Relaxed structures from a DFT study of an O vacancy near the interface of amorphous HfO2 on amorphous In3GaZn2O8

They can include metastable forms and reference structures, such as a clean host or a free molecule. Learned potentials proposed many of the starting structures, and made any amorphous part.

A reaction's end (Ga10H2Hf40In30O159Zn20), relaxed in r2SCAN:
261
Lattice="11 0 0 0 11 0 0 0 26.6804" pbc="T T T"
In 1.704 9.193 0.242
O 9.99 5.179 0.421
O 4.215 5.687 0.371
O 5.106 10.935 0.51
Ga 0.655 4.171 0.728
O 3.432 8.183 0.774
In 9.626 1.764 0.976
O 0.366 7.632 1.077
Zn 5.057 1.782 1.159
O 6.917 5.273 1.441
Zn 6.914 7.35 1.388
O 7.418 9.613 1.467
O 8.833 7.307 1.601
H 3.217 3.76 1.831
In 9.608 9.321 1.776
O 0.616 2.611 1.89
In 4.886 9.394 1.907
O 0.714 10.094 1.909
H 2.667 4.245 1.973
In 1.855 0.88 2.074
In 8.854 5.197 2.243
Ga 0.838 6.163 2.177
In 3.773 6.368 2.223
Zn 7.231 0.352 2.289
O 9.261 0.33 2.489
O 6.473 2.195 2.528
Zn 5.972 4.027 2.505
O 3.644 1.886 2.591
O 9.162 3.146 2.747
O 5.429 7.513 2.796
O 3.118 10.169 2.961
O 2.11 7.003 3.275
O 10.535 5.803 3.502
O 5.836 10.552 3.527
O 4.666 4.847 3.634
In 1.524 8.966 3.631
Zn 4.216 0.469 3.932
In 0.062 3.448 3.915
O 10.294 9.011 3.873
Zn 7.817 2.374 3.97
Zn 3.507 3.203 4.046
O 0.751 1.27 4.227
O 7.936 5.556 4.219
In 10.018 0.071 4.49
In 9.309 7.274 4.614
In 5.86 6.522 4.694
O 1.93 3.944 4.808
O 8.066 0.63 4.95
O 7.36 8.027 4.915
In 6.715 9.88 5.323
O 3.559 1.497 5.419
O 9.888 3.657 5.621
O 7.115 3.063 5.671
O 3.917 6.95 5.658
O 1.844 9.179 5.682
Ga 8.166 4.606 5.845
In 1.542 1.215 6.21
In 2.649 5.338 6.203
O 4.726 9.811 6.212
O 6.389 5.473 6.396
O 10.709 0.04 6.499
O 9.943 7.897 6.507
Ga 3.393 8.509 6.491
Ga 4.295 0.495 6.877
Zn 5.569 3.618 6.896
Zn 0.35 9.153 6.945
In 7.668 1.401 6.953
O 7.455 10.337 7.219
O 5.604 1.61 7.423
O 8.87 5.3 7.439
O 3.86 4.26 7.469
O 1.055 5.566 7.46
In 10.627 3.997 7.662
O 2.741 0.302 7.792
O 0.887 2.277 7.92
Ga 9.173 7.054 7.911
O 9.114 2.317 8.069
Zn 6.41 6.064 8.195
O 2.895 8.123 8.233
In 10.349 0.572 8.558
O 7.573 7.562 8.74
O 6.36 4.081 8.822
O 0.528 9.757 8.827
Zn 1.5 6.754 8.966
In 7.052 9.683 9.117
O 10.432 7.027 9.271
Zn 5.446 1.329 9.444
Zn 2.127 1.986 9.378
In 4.326 4.478 9.54
In 2.673 9.819 9.486
O 4.978 10.397 9.58
O 7.316 1.179 9.7
In 8.056 3.349 9.741
O 9.089 10.033 9.726
O 10.077 4.241 9.791
O 5.298 6.439 9.825
O 3.999 2.457 9.873
O 2.669 5.659 10.225
Ga 10.539 8.799 10.242
O 10.465 1.215 10.51
O 2.328 0.47 10.7
O 1.357 8.024 10.687
Ga 9.821 5.913 10.766
In 7.033 7.066 11.016
In 3.782 7.205 11.109
O 1.67 2.974 11.19
O 8.03 5.26 11.159
O 6.653 9.099 11.167
In 8.572 0.566 11.259
O 9.184 7.668 11.326
In 10.621 3.043 11.605
O 3.556 9.169 11.582
Ga 5.159 10.141 11.567
O 8.509 2.694 11.76
Zn 0.799 0.394 11.852
In 3.577 1.938 11.932
O 4.069 4.088 12.089
In 2.045 4.806 12.109
O 10.831 9.701 12.062
O 5.443 0.905 12.219
O 10.886 5.25 12.17
O 5.415 6.776 12.542
In 1.366 8.356 12.775
Zn 8.053 4.215 12.897
O 10.818 1.508 13.149
In 9.154 8.803 13.101
O 8.094 10.707 13.05
O 2.611 6.607 13.173
Ga 4.992 5.117 13.267
O 2.595 0.994 13.546
O 5.216 9.873 13.677
O 6.403 4.102 13.799
O 10.729 7.512 13.863
O 1.226 3.932 13.953
Zn 5.881 8.064 13.994
O 7.735 7.707 14.062
Hf 6.362 0.443 14.233
Zn 3.382 10.384 14.344
O 9.206 4.594 14.404
Hf 10.977 5.598 14.378
Zn 9.772 0.719 14.677
Hf 1.177 2.034 14.698
O 2.252 8.781 14.665
O 4.313 5.313 14.998
O 5.186 1.941 15.092
O 8.072 0.454 15.407
Hf 3.139 7.013 15.354
O 0.477 10.949 15.378
Zn 8.278 6.73 15.575
O 10.425 2.43 15.663
O 4.901 7.995 15.675
Hf 5.81 3.912 15.777
O 1.484 5.934 15.831
O 2.448 2.391 16.236
O 9.993 5.969 16.249
O 5.851 10.788 16.192
O 3.105 10.742 16.291
O 7.475 2.819 16.379
Hf 9.25 3.875 16.43
O 6.931 5.475 16.381
Hf 1.355 9.76 16.689
Hf 4.334 1.223 16.867
O 7.637 7.959 17.056
Hf 5.808 8.955 17.216
Hf 7.781 0.935 17.335
O 4.65 3.411 17.345
O 2.5 7.859 17.287
O 10.789 8.31 17.376
O 0.126 4.125 17.59
Hf 0.63 6.435 17.658
O 9.472 10.71 17.673
Hf 2.01 3.332 17.924
O 8.612 4.673 18.206
O 5.942 1.297 18.343
O 9.225 2.103 18.262
Hf 9.034 8.83 18.347
Hf 7.07 6.044 18.355
O 5.293 7.419 18.438
O 4.484 9.931 18.53
O 7.215 10.043 18.531
O 1.274 10.697 18.482
O 3.35 1.894 18.691
O 2.168 5.207 18.714
O 0.881 2.162 19.139
Hf 10.468 0.594 19.254
O 5.943 4.853 19.332
Hf 10.03 3.706 19.444
Hf 3.576 8.18 19.367
Hf 5.236 3.028 19.466
O 10.657 5.893 19.499
O 8.332 7.214 19.512
O 1.462 7.75 19.733
O 9.996 9.518 20.002
Hf 5.884 10.725 20.047
Hf 2.48 0.706 20.12
O 6.808 2.506 20.548
Hf 1.496 5.808 20.634
O 9.81 1.978 20.729
O 8.681 4.529 20.721
O 3.594 6.611 20.65
O 2.704 9.733 20.734
O 4.501 1.054 20.758
O 5.073 9.068 20.935
O 0.616 0.208 21.025
O 0.46 4.026 21.049
O 4.227 3.703 21.129
Hf 9.263 6.36 21.173
Hf 0.679 9.103 21.194
O 7.33 10.692 21.38
O 2.268 1.946 21.757
O 0.076 7.007 21.873
Hf 0.282 2.194 22.131
Hf 7.5 3.533 22.057
O 8.007 7.627 22.119
Hf 4.341 5.495 22.2
O 6.342 5.212 22.377
O 2.225 5.656 22.527
Hf 3.894 9.144 22.609
Hf 4.129 2.168 22.67
Hf 8.17 9.553 22.677
O 1.95 8.586 22.815
O 10.193 9.41 22.797
O 8.752 5.317 23.104
O 4.128 0.047 23.152
O 6.168 2.389 23.275
O 8.892 2.614 23.329
O 4.784 7.359 23.286
O 3.985 4.059 23.618
O 0.564 0.7 23.757
Hf 7.127 6.629 23.782
Hf 1.317 6.895 23.809
O 0.402 3.29 23.856
O 7.136 8.717 24.236
O 8.583 10.924 24.262
O 3.21 1.887 24.624
Hf 9.686 4.234 24.649
Hf 7.512 1.716 24.692
Hf 10.476 10.245 24.701
O 10.831 5.986 24.79
O 6.093 0.235 24.928
O 3.714 9.192 24.898
O 5.655 5.767 25.044
O 2.739 6.296 25.057
O 0.571 8.524 25.224
Hf 4.098 0.128 25.29
Hf 1.146 1.872 25.321
O 8.253 6.424 25.427
O 7.952 3.533 25.508
Hf 3.772 4.26 25.594
Hf 4.404 7.349 25.639
Hf 7.221 9.902 26.075
O 10.546 2.96 26.176
O 9.23 9.15 26.197
O 10.877 0.465 26.257
O 2.032 3.591 26.277
Zn 6.642 4.646 26.325
Hf 9.928 7.111 26.291
O 5.17 3.122 26.469
O 2.405 0.312 26.579
O 5.98 8.271 26.597
O 7.918 0.941 26.651

A reaction's end (Ga10H2Hf40In30O159Zn20), relaxed in r2SCAN:
261
Lattice="11 0 0 0 11 0 0 0 26.6804" pbc="T T T"
In 1.68 9.303 0.248
O 4.194 5.705 0.395
O 5.094 10.928 0.498
Ga 0.655 4.154 0.583
O 10.183 5.319 0.649
O 3.382 8.236 0.747
In 9.564 1.813 0.951
Zn 5.075 1.801 1.091
H 1.545 5.554 1.118
O 0.243 7.863 1.076
O 6.94 5.263 1.447
Zn 6.879 7.377 1.445
O 7.431 9.63 1.471
O 8.803 7.321 1.634
In 9.611 9.363 1.772
O 0.654 2.836 1.923
In 4.807 9.416 1.942
O 0.722 10.233 1.929
In 1.836 1.015 2.093
Ga 0.749 6.498 2.197
In 8.854 5.227 2.301
In 3.741 6.262 2.312
Zn 7.228 0.325 2.351
O 9.259 0.375 2.475
O 3.624 2.068 2.483
O 6.445 2.147 2.537
Zn 6.025 3.992 2.515
H 2.602 4.752 2.619
O 9.125 3.158 2.742
O 5.362 7.531 2.798
O 3.136 10.357 2.943
O 2.096 7.241 3.204
O 10.656 5.746 3.466
Zn 3.257 3.605 3.621
O 5.808 10.568 3.553
O 4.873 4.872 3.725
In 1.575 9.175 3.683
Zn 4.301 0.726 3.832
In 0.053 3.499 3.937
O 10.308 9.047 3.869
Zn 7.8 2.378 3.985
O 0.744 1.311 4.147
O 8.057 5.631 4.278
In 10.029 0.121 4.494
In 5.869 6.547 4.724
In 9.309 7.353 4.653
O 8.068 0.638 4.949
O 7.341 8.069 4.885
O 1.921 3.694 5.054
O 3.591 1.371 5.448
In 6.681 9.905 5.355
O 9.9 3.686 5.64
O 7.147 3.076 5.692
O 3.895 6.874 5.678
O 1.887 9.143 5.724
Ga 8.183 4.627 5.883
In 1.613 1.472 6.141
In 2.685 5.243 6.293
O 4.768 9.711 6.342
O 6.419 5.481 6.412
O 10.81 0.133 6.465
O 9.96 7.958 6.529
Ga 3.408 8.436 6.533
Ga 4.278 0.424 6.893
Zn 5.583 3.587 6.897
Zn 0.384 9.23 6.94
In 7.687 1.399 6.978
O 7.521 10.329 7.217
O 5.617 1.56 7.405
O 8.899 5.338 7.461
O 1.067 5.589 7.48
O 3.901 4.21 7.552
In 10.639 4.031 7.69
O 2.741 0.374 7.86
O 0.914 2.338 7.941
Ga 9.197 7.094 7.929
O 9.14 2.335 8.071
Zn 6.45 6.051 8.215
O 2.927 8.106 8.291
In 10.43 0.621 8.533
O 6.394 4.07 8.829
O 7.591 7.574 8.753
O 0.55 9.776 8.832
Zn 1.511 6.767 8.989
In 7.079 9.692 9.117
Zn 2.204 1.966 9.348
O 10.451 7.045 9.287
Zn 5.469 1.322 9.42
In 2.695 9.85 9.481
In 4.378 4.468 9.608
O 5.004 10.393 9.59
O 7.34 1.177 9.692
O 9.117 10.041 9.726
In 8.081 3.346 9.753
O 10.091 4.259 9.807
O 5.333 6.435 9.835
O 4.048 2.448 9.907
O 2.695 5.668 10.238
Ga 10.557 8.819 10.248
O 10.494 1.225 10.5
O 2.354 0.477 10.727
O 1.369 8.034 10.705
Ga 9.834 5.929 10.782
In 7.053 7.081 11.033
In 3.797 7.238 11.063
In 8.605 0.563 11.246
O 1.703 2.987 11.196
O 8.044 5.27 11.171
O 6.68 9.114 11.179
O 9.199 7.678 11.339
In 10.653 3.051 11.596
O 3.573 9.181 11.595
Ga 5.178 10.15 11.567
O 8.538 2.694 11.762
Zn 0.814 0.4 11.85
In 3.591 1.939 11.946
O 4.096 4.101 12.082
In 2.065 4.819 12.117
O 10.842 9.712 12.073
O 5.465 0.911 12.233
O 10.904 5.263 12.18
O 5.407 6.798 12.537
In 1.373 8.361 12.785
Zn 8.074 4.213 12.895
O 10.833 1.517 13.143
In 9.163 8.814 13.109
O 8.122 10.726 13.052
O 2.594 6.607 13.215
Ga 5.012 5.137 13.26
O 2.612 1.002 13.564
O 5.227 9.877 13.68
O 6.419 4.118 13.793
O 10.733 7.524 13.881
O 1.238 3.938 13.96
Zn 5.884 8.069 13.994
O 7.737 7.71 14.055
Hf 6.37 0.45 14.222
Zn 3.394 10.381 14.342
O 9.216 4.606 14.406
Hf 10.99 5.606 14.382
Zn 9.768 0.728 14.655
Hf 1.18 2.04 14.693
O 2.25 8.789 14.683
O 4.322 5.314 14.991
O 5.192 1.949 15.082
Hf 3.139 7.001 15.349
O 8.075 0.46 15.404
O 0.47 10.954 15.373
Zn 8.284 6.731 15.566
O 10.425 2.437 15.658
O 4.895 7.997 15.67
Hf 5.814 3.915 15.764
O 1.489 5.928 15.852
O 2.45 2.402 16.233
O 5.849 10.793 16.186
O 9.995 5.974 16.257
O 3.104 10.748 16.289
O 7.476 2.824 16.372
Hf 9.25 3.88 16.426
O 6.935 5.478 16.373
Hf 1.355 9.758 16.665
Hf 4.331 1.234 16.849
O 7.627 7.964 17.044
Hf 5.799 8.96 17.208
Hf 7.774 0.939 17.326
O 4.656 3.423 17.338
O 2.502 7.857 17.301
O 10.787 8.314 17.368
O 0.115 4.126 17.597
Hf 0.625 6.442 17.666
O 9.463 10.706 17.662
Hf 1.997 3.336 17.92
O 9.224 2.102 18.249
O 8.6 4.669 18.21
O 5.93 1.298 18.325
Hf 7.055 6.044 18.344
Hf 9.026 8.83 18.331
O 5.284 7.414 18.428
O 4.471 9.926 18.527
O 7.208 10.045 18.523
O 1.275 10.691 18.469
O 3.347 1.902 18.678
O 2.16 5.204 18.725
O 0.879 2.152 19.129
Hf 10.466 0.585 19.232
O 5.945 4.851 19.34
Hf 3.559 8.169 19.345
Hf 5.218 3.027 19.442
Hf 10.016 3.702 19.438
O 10.641 5.891 19.503
O 8.314 7.217 19.499
O 1.438 7.74 19.728
O 9.99 9.509 19.992
Hf 5.88 10.722 20.037
Hf 2.483 0.684 20.087
O 6.802 2.489 20.512
Hf 1.478 5.803 20.638
O 4.497 1.055 20.736
O 9.806 1.959 20.707
O 8.683 4.529 20.735
O 3.574 6.617 20.657
O 2.699 9.713 20.722
O 5.079 9.069 20.926
O 0.618 0.196 21.008
O 0.455 4.01 21.04
O 4.232 3.705 21.125
Hf 9.239 6.377 21.16
Hf 0.672 9.093 21.189
O 7.327 10.706 21.371
O 2.27 1.934 21.718
O 0.051 7.004 21.88
Hf 7.448 3.532 22.012
Hf 0.292 2.163 22.085
O 7.971 7.639 22.11
Hf 4.321 5.498 22.204
O 6.327 5.221 22.378
O 2.201 5.655 22.534
Hf 4.117 2.161 22.648
Hf 3.895 9.125 22.591
Hf 8.152 9.563 22.669
O 1.943 8.568 22.808
O 10.174 9.412 22.794
O 4.14 0.03 23.121
O 8.737 5.365 23.098
O 6.151 2.388 23.252
O 8.862 2.628 23.269
O 4.814 7.355 23.266
O 3.976 4.056 23.618
O 0.562 0.683 23.738
O 0.403 3.263 23.817
Hf 7.081 6.653 23.781
Hf 1.297 6.896 23.823
O 7.135 8.727 24.242
O 8.572 10.957 24.233
Hf 9.676 4.2 24.505
O 3.189 1.853 24.567
Hf 7.486 1.724 24.675
Hf 10.45 10.252 24.69
O 10.818 5.952 24.835
O 6.081 0.24 24.915
O 3.711 9.19 24.873
O 2.735 6.309 25.045
O 5.629 5.77 25.059
O 0.547 8.531 25.221
Hf 4.091 0.119 25.259
Hf 1.161 1.862 25.285
O 8.004 3.538 25.487
O 8.219 6.402 25.462
Hf 3.834 4.288 25.6
Hf 4.37 7.372 25.697
Hf 7.19 9.913 26.09
O 10.847 0.509 26.239
O 10.538 3.022 26.159
O 9.198 9.162 26.175
O 2.091 3.556 26.264
Zn 6.717 4.698 26.306
Hf 9.879 7.123 26.281
O 5.246 3.115 26.386
O 2.388 0.362 26.536
O 7.892 0.965 26.625
O 5.98 8.271 26.604

A reaction's end (Ga10H2Hf40In30O159Zn20), relaxed in r2SCAN:
261
Lattice="11 0 0 0 11 0 0 0 26.6804" pbc="T T T"
In 1.737 9.33 0.284
O 4.162 5.63 0.395
O 5.117 10.921 0.464
Ga 0.703 3.936 0.601
O 3.434 8.202 0.747
In 9.585 1.756 0.94
O 10.877 5.481 0.981
Zn 5.091 1.779 1.109
O 0.264 7.984 1.1
O 6.96 5.224 1.422
Zn 6.95 7.316 1.361
O 7.499 9.576 1.445
O 8.896 7.182 1.481
H 2.642 4.404 1.756
In 9.649 9.363 1.785
O 0.632 2.675 1.937
In 4.908 9.42 1.914
O 0.795 10.249 1.993
In 3.793 6.44 2.219
Zn 7.277 0.319 2.321
In 1.877 0.99 2.27
Ga 0.486 6.646 2.349
H 2.263 4.506 2.397
In 8.833 5.21 2.37
O 9.284 0.363 2.482
O 3.676 2.039 2.54
O 6.503 2.187 2.472
Zn 5.944 4.016 2.503
O 9.174 3.176 2.717
O 5.479 7.539 2.765
O 3.213 10.248 3.01
O 2.06 7.087 3.152
O 5.893 10.56 3.522
O 4.647 4.901 3.587
O 10.49 5.871 3.664
In 1.621 9.097 3.762
Zn 4.351 0.614 3.88
O 10.318 8.983 3.859
Zn 7.812 2.378 3.957
In 0.027 3.455 4.001
Zn 3.554 3.27 4.106
O 7.885 5.599 4.245
O 0.759 1.328 4.264
In 10.042 0.058 4.529
In 5.823 6.545 4.719
O 1.923 4.009 4.782
In 9.261 7.346 4.766
O 8.09 0.653 4.949
O 7.306 8.041 4.996
O 3.598 1.561 5.384
In 6.726 9.918 5.377
O 7.076 3.075 5.639
O 9.826 3.686 5.667
O 3.896 6.961 5.691
O 1.891 9.105 5.82
Ga 8.107 4.63 5.867
In 1.552 1.333 6.256
In 2.619 5.347 6.253
O 4.75 9.818 6.271
O 6.339 5.455 6.405
O 10.756 0.093 6.543
O 9.906 8.036 6.603
Ga 3.462 8.492 6.628
Ga 4.312 0.533 6.839
In 7.679 1.452 6.945
Zn 5.527 3.616 6.9
Zn 0.37 9.214 7.018
O 7.497 10.391 7.257
O 5.612 1.629 7.445
O 8.83 5.392 7.434
O 3.815 4.234 7.499
O 0.999 5.624 7.466
In 10.567 4.051 7.709
O 2.756 0.372 7.757
O 0.875 2.362 7.964
Ga 9.134 7.136 7.966
O 9.092 2.355 8.112
Zn 6.473 6.057 8.193
O 3.029 8.137 8.436
In 10.335 0.602 8.595
O 6.368 4.068 8.823
O 7.538 7.618 8.78
O 0.574 9.784 8.907
Zn 1.401 6.729 9.014
In 7.061 9.748 9.154
O 10.392 7.059 9.309
Zn 2.079 2.135 9.447
Zn 5.44 1.359 9.456
In 2.692 10.01 9.45
In 4.351 4.476 9.558
O 4.933 10.439 9.611
O 7.303 1.162 9.756
In 8.038 3.352 9.793
O 10.042 4.285 9.83
O 5.335 6.416 9.778
O 9.115 10.056 9.764
O 3.993 2.476 9.91
O 2.679 5.663 10.194
Ga 10.548 8.814 10.301
O 10.462 1.269 10.537
O 2.304 0.571 10.732
In 3.743 7.404 10.658
Ga 9.785 5.952 10.813
O 1.302 7.903 10.768
In 6.987 7.098 11.067
O 1.648 3.049 11.221
O 7.991 5.295 11.19
O 6.59 9.123 11.167
In 8.592 0.592 11.3
O 9.152 7.702 11.361
O 3.476 9.201 11.588
Ga 5.104 10.165 11.594
In 10.61 3.092 11.665
O 8.498 2.72 11.808
Zn 0.782 0.41 11.873
In 3.566 1.982 11.972
O 4.039 4.112 12.108
In 2.044 4.894 12.093
O 10.844 9.71 12.092
O 5.422 0.926 12.249
O 10.867 5.29 12.2
O 5.237 6.847 12.474
In 1.372 8.358 12.816
Zn 8.079 4.274 12.926
In 9.133 8.81 13.14
O 8.062 10.691 13.055
O 10.787 1.51 13.169
Ga 4.977 5.184 13.228
O 2.265 6.506 13.461
O 2.579 1.001 13.565
O 5.175 9.876 13.667
O 6.398 4.181 13.768
O 1.201 3.917 13.949
O 10.685 7.584 13.954
O 7.665 7.667 14.007
Zn 5.807 8.051 13.956
Hf 6.35 0.431 14.214
O 9.25 4.653 14.412
Hf 0.063 5.662 14.402
Zn 3.363 10.389 14.359
Zn 9.764 0.724 14.705
Hf 1.162 2.057 14.691
O 2.244 8.788 14.73
O 4.321 5.328 14.987
O 5.199 1.959 15.064
O 8.059 0.436 15.406
Hf 3.11 6.968 15.396
O 0.459 10.947 15.386
Zn 8.29 6.723 15.521
O 10.412 2.429 15.686
Hf 5.82 3.923 15.731
O 4.874 7.991 15.668
O 1.511 5.847 15.965
O 2.455 2.414 16.22
O 5.819 10.778 16.164
O 7.487 2.824 16.348
O 10.01 5.994 16.276
O 3.091 10.762 16.308
Hf 9.254 3.903 16.407
O 6.958 5.465 16.363
Hf 1.348 9.748 16.653
Hf 4.327 1.249 16.823
O 7.628 7.959 17.021
Hf 5.795 8.947 17.186
Hf 7.774 0.942 17.319
O 4.676 3.432 17.325
O 2.507 7.842 17.337
O 10.795 8.313 17.378
O 0.097 4.11 17.617
O 9.468 10.692 17.65
Hf 0.611 6.439 17.705
Hf 1.977 3.328 17.91
O 8.597 4.647 18.21
O 5.92 1.288 18.295
O 9.209 2.071 18.27
Hf 7.059 6.03 18.33
Hf 9.021 8.82 18.314
O 5.288 7.391 18.412
O 4.478 9.896 18.537
O 7.21 10.041 18.51
O 1.281 10.668 18.475
O 3.345 1.907 18.666
O 2.165 5.166 18.76
O 0.872 2.128 19.122
Hf 10.466 0.554 19.227
Hf 3.557 8.142 19.315
Hf 5.22 3.015 19.406
Hf 10.01 3.665 19.432
O 5.963 4.839 19.36
O 10.642 5.854 19.523
O 8.326 7.197 19.477
O 1.427 7.696 19.73
O 9.992 9.48 19.99
Hf 5.896 10.704 20.03
Hf 2.491 0.653 20.058
O 6.804 2.431 20.473
Hf 1.488 5.761 20.65
O 4.501 1.03 20.713
O 9.806 1.919 20.706
O 8.681 4.499 20.731
O 3.586 6.615 20.664
O 2.711 9.676 20.711
O 5.113 9.054 20.936
O 0.632 0.165 21
O 4.257 3.68 21.107
O 0.448 3.974 21.054
Hf 9.256 6.345 21.137
Hf 0.688 9.059 21.177
O 7.345 10.677 21.37
O 2.282 1.911 21.692
O 0.068 6.954 21.897
Hf 7.451 3.465 21.968
Hf 0.302 2.122 22.064
O 7.974 7.592 22.093
Hf 4.367 5.477 22.173
O 6.37 5.172 22.399
O 2.24 5.602 22.531
Hf 4.129 2.133 22.609
Hf 3.912 9.086 22.57
Hf 8.178 9.512 22.642
O 1.96 8.521 22.803
O 10.2 9.363 22.777
O 4.134 0.001 23.095
O 8.802 5.361 23.078
O 6.168 2.324 23.22
O 8.888 2.585 23.221
O 4.832 7.309 23.279
O 4.027 4.035 23.589
O 0.622 0.623 23.715
O 0.423 3.196 23.824
Hf 7.164 6.584 23.798
Hf 1.323 6.838 23.811
O 7.209 8.652 24.244
O 8.62 10.907 24.203
O 3.22 1.851 24.546
Hf 9.69 4.164 24.453
Hf 7.517 1.662 24.629
Hf 10.497 10.2 24.66
O 6.128 0.163 24.863
O 10.892 5.858 24.888
O 3.769 9.151 24.85
O 2.776 6.262 25.029
O 5.691 5.738 25.084
Hf 4.127 0.09 25.217
O 0.577 8.46 25.223
Hf 1.198 1.802 25.255
O 8.011 3.492 25.416
O 8.356 6.299 25.473
Hf 3.867 4.234 25.56
Hf 4.41 7.334 25.637
O 9.246 9.106 26.12
Hf 7.243 9.864 26.053
O 10.849 0.503 26.197
O 10.495 3.071 26.177
O 2.146 3.491 26.293
Zn 6.732 4.587 26.312
Hf 9.993 7.138 26.263
O 2.406 0.293 26.427
O 5.267 3.061 26.353
O 7.921 0.911 26.584
O 6.008 8.241 26.578
